Relaxed structures: I4/mmm Bi2O2Se(103) on P-4m2 AlGaAs2(100) [zincblende (110)]

2 cells of Bi2O2Se(103) on 3 of AlGaAs2(100), with [010] along [010]; the film is strained by +2.9% and +0.8% in the plane and −1.5% along its normal. The learned potential PET-MAD placed the film on the substrate, for up to three pairs of terminations. DFT then relaxed up to 6 Å on each side of the interface, with the rest of the substrate held and the rest of the film rigid, and the same atoms of each slab alone.

The strained slab of I4/mmm Bi2O2Se(103) alone (32 Bi, 32 O and 16 Se atoms), relaxed in r2SCAN+rVV10:
80
Lattice="3.9959 0 0 0 17.0156 0 0 0 33.6" pbc="T T F"
O 2.249 3.701 6.484
O 3.961 12.208 6.483
Bi 2.255 5.867 7.024
Bi 3.957 14.375 7.024
Bi 0.553 2.8 7.328
Se 0.248 8.379 7.29
Bi 1.66 11.307 7.329
Se 1.968 16.887 7.289
O 0.244 5.002 7.808
O 1.972 13.509 7.808
O 2.197 6.208 9.204
O 0.018 14.716 9.204
Bi 2.143 8.496 9.582
Bi 0.088 17.003 9.582
Se 1.929 2.685 9.809
Se 0.28 11.194 9.809
Bi 0.243 5.42 10.127
Bi 1.977 13.926 10.126
O 0.189 7.581 10.584
O 2.027 16.087 10.585
O 0.11 0.439 11.972
O 2.108 8.947 11.972
Bi 0.11 2.705 12.468
Bi 2.108 11.213 12.468
Se 2.104 5.354 12.649
Se 0.106 13.862 12.649
Bi 0.112 8.074 12.823
Bi 2.11 16.582 12.823
O 2.105 1.807 13.323
O 0.107 10.314 13.323
O 0.11 3.14 14.742
O 2.108 11.648 14.742
Bi 0.11 5.406 15.239
Bi 2.108 13.914 15.239
Se 2.104 8.054 15.419
Se 0.106 16.562 15.419
Bi 2.11 2.267 15.594
Bi 0.112 10.774 15.594
O 2.105 4.507 16.093
O 0.107 13.015 16.093
O 0.11 5.84 17.513
O 2.108 14.348 17.513
Bi 0.11 8.107 18.009
Bi 2.108 16.614 18.009
Se 0.106 2.247 18.19
Se 2.104 10.755 18.19
Bi 2.11 4.967 18.364
Bi 0.112 13.475 18.364
O 2.105 7.208 18.864
O 0.107 15.715 18.864
O 2.108 0.033 20.284
O 0.11 8.541 20.284
Bi 2.108 2.299 20.78
Bi 0.11 10.807 20.78
Se 0.106 4.948 20.961
Se 2.104 13.455 20.961
Bi 2.11 7.668 21.135
Bi 0.112 16.175 21.135
O 0.107 1.4 21.635
O 2.105 9.908 21.635
O 2.091 2.771 23.011
O 0.093 11.279 23.011
Bi 2.014 4.951 23.46
Bi 0.017 13.459 23.46
Se 0.263 7.626 23.766
Se 2.261 16.134 23.766
Bi 0.032 1.867 24.026
Bi 2.03 10.375 24.026
O 0.059 4.135 24.397
O 2.057 12.643 24.397
O 2.011 5.344 25.8
O 0.014 13.852 25.8
Bi 1.688 7.581 26.243
Bi 3.686 16.088 26.243
Se 2.119 1.899 26.294
Se 0.121 10.406 26.294
Bi 3.975 4.517 26.579
Bi 1.977 13.025 26.579
O 3.984 6.664 27.098
O 1.986 15.172 27.098

The interface (18 Al, 36 As, 32 Bi, 18 Ga, 32 O and 16 Se atoms), relaxed in r2SCAN+rVV10:
152
Lattice="3.9959 0 0 0 17.0156 0 0 0 60.48" pbc="T T F"
As 3.987 1.241 7.72
As 3.987 6.913 7.72
As 3.987 12.585 7.72
Al 1.989 2.427 8.377
Al 1.989 8.099 8.377
Al 1.989 13.771 8.377
Ga 0 0.022 9.867
Ga 0 5.694 9.867
Ga 0 11.366 9.867
As 1.997 4.26 9.959
As 1.997 9.932 9.959
As 1.997 15.604 9.959
As 3.993 1.405 11.934
As 3.993 7.076 11.934
As 3.993 12.748 11.934
Al 1.996 2.828 11.959
Al 1.996 8.499 11.959
Al 1.996 14.171 11.959
Ga 0 0 13.944
As 1.998 4.251 13.944
Ga 0 5.672 13.944
As 1.998 9.923 13.944
Ga 0 11.344 13.944
As 1.998 15.595 13.944
As 0 1.421 15.942
Al 1.998 2.836 15.942
As 0 7.093 15.942
Al 1.998 8.508 15.942
As 0 12.765 15.942
Al 1.998 14.18 15.942
Ga 0 0 17.94
As 1.998 4.251 17.94
Ga 0 5.672 17.94
As 1.998 9.923 17.94
Ga 0 11.344 17.94
As 1.998 15.595 17.94
As 0 1.421 19.938
Al 1.998 2.836 19.938
As 0 7.093 19.938
Al 1.998 8.508 19.938
As 0 12.765 19.938
Al 1.998 14.18 19.938
Ga 0 0 21.936
As 1.998 4.251 21.936
Ga 0 5.672 21.936
As 1.998 9.923 21.936
Ga 0 11.344 21.936
As 1.998 15.595 21.936
As 0 1.421 23.934
Al 1.998 2.836 23.934
As 0 7.093 23.934
Al 1.998 8.508 23.934
As 0 12.765 23.934
Al 1.998 14.18 23.934
Ga 3.984 0.004 25.947
As 2.008 4.243 25.931
Ga 0.026 5.665 25.896
Ga 3.993 11.335 25.948
As 1.998 15.602 25.916
As 1.998 9.911 25.953
Al 1.892 2.826 27.94
As 0.106 7.131 27.898
As 0.029 12.755 27.945
Al 1.99 14.159 27.887
As 3.881 1.415 27.964
Al 2.134 8.539 27.991
Ga 3.912 5.209 29.311
As 1.609 15.504 29.849
Ga 0.439 11.347 29.937
Ga 3.567 16.907 29.876
As 2.43 9.933 29.993
As 1.902 4.078 30.052
O 3.261 0.411 31.663
O 0.708 8.394 32.243
Se 0.761 12.353 32.255
Bi 2.615 14.563 32.378
Bi 0.765 6.235 32.707
Bi 2.678 9.268 32.77
Bi 0.845 0.908 32.972
Se 2.981 3.721 33.115
O 2.767 7.112 33.421
O 0.965 15.734 33.36
O 2.885 14.225 34.822
O 0.838 5.963 34.904
Se 3.247 0.822 35.345
Bi 0.79 3.683 35.302
Bi 2.901 11.99 35.432
Se 0.872 9.532 35.593
Bi 0.794 15.149 35.579
Bi 2.807 6.771 35.8
O 0.877 12.892 36.204
O 2.911 4.622 36.31
O 0.898 3.187 37.648
O 2.896 11.695 37.648
Bi 0.898 0.921 38.144
Bi 2.896 9.428 38.144
Se 0.894 6.78 38.325
Se 2.892 15.288 38.325
Bi 2.898 4.06 38.5
Bi 0.9 12.568 38.5
O 2.893 1.82 38.999
O 0.895 10.327 38.999
O 0.898 0.486 40.419
O 2.896 8.994 40.419
Bi 2.896 6.728 40.915
Bi 0.898 15.236 40.915
Se 0.894 4.08 41.096
Se 2.892 12.587 41.096
Bi 2.898 1.36 41.27
Bi 0.9 9.867 41.27
O 0.895 7.627 41.77
O 2.893 16.135 41.77
O 2.896 6.294 43.189
O 0.898 14.802 43.189
Bi 2.896 4.027 43.686
Bi 0.898 12.535 43.686
Se 0.894 1.379 43.867
Se 2.892 9.887 43.867
Bi 0.9 7.167 44.041
Bi 2.898 15.675 44.041
O 0.895 4.926 44.54
O 2.893 13.434 44.54
O 2.896 3.593 45.96
O 0.898 12.101 45.96
Bi 2.896 1.327 46.456
Bi 0.898 9.835 46.456
Se 2.892 7.186 46.637
Se 0.894 15.694 46.637
Bi 0.9 4.466 46.811
Bi 2.898 12.974 46.811
O 0.895 2.226 47.311
O 2.893 10.734 47.311
O 2.879 0.855 48.688
O 0.881 9.363 48.688
Bi 0.804 7.183 49.137
Bi 2.802 15.691 49.137
Se 3.049 4.508 49.443
Se 1.051 13.015 49.443
Bi 0.82 1.759 49.702
Bi 2.818 10.267 49.702
O 2.845 7.999 50.074
O 0.847 16.507 50.074
O 0.802 6.79 51.477
O 2.8 15.298 51.477
Bi 0.478 4.553 51.919
Bi 2.476 13.061 51.919
Se 2.907 1.728 51.971
Se 0.909 10.236 51.971
Bi 2.765 7.617 52.255
Bi 0.767 16.125 52.255
O 2.774 5.47 52.774
O 0.776 13.977 52.774
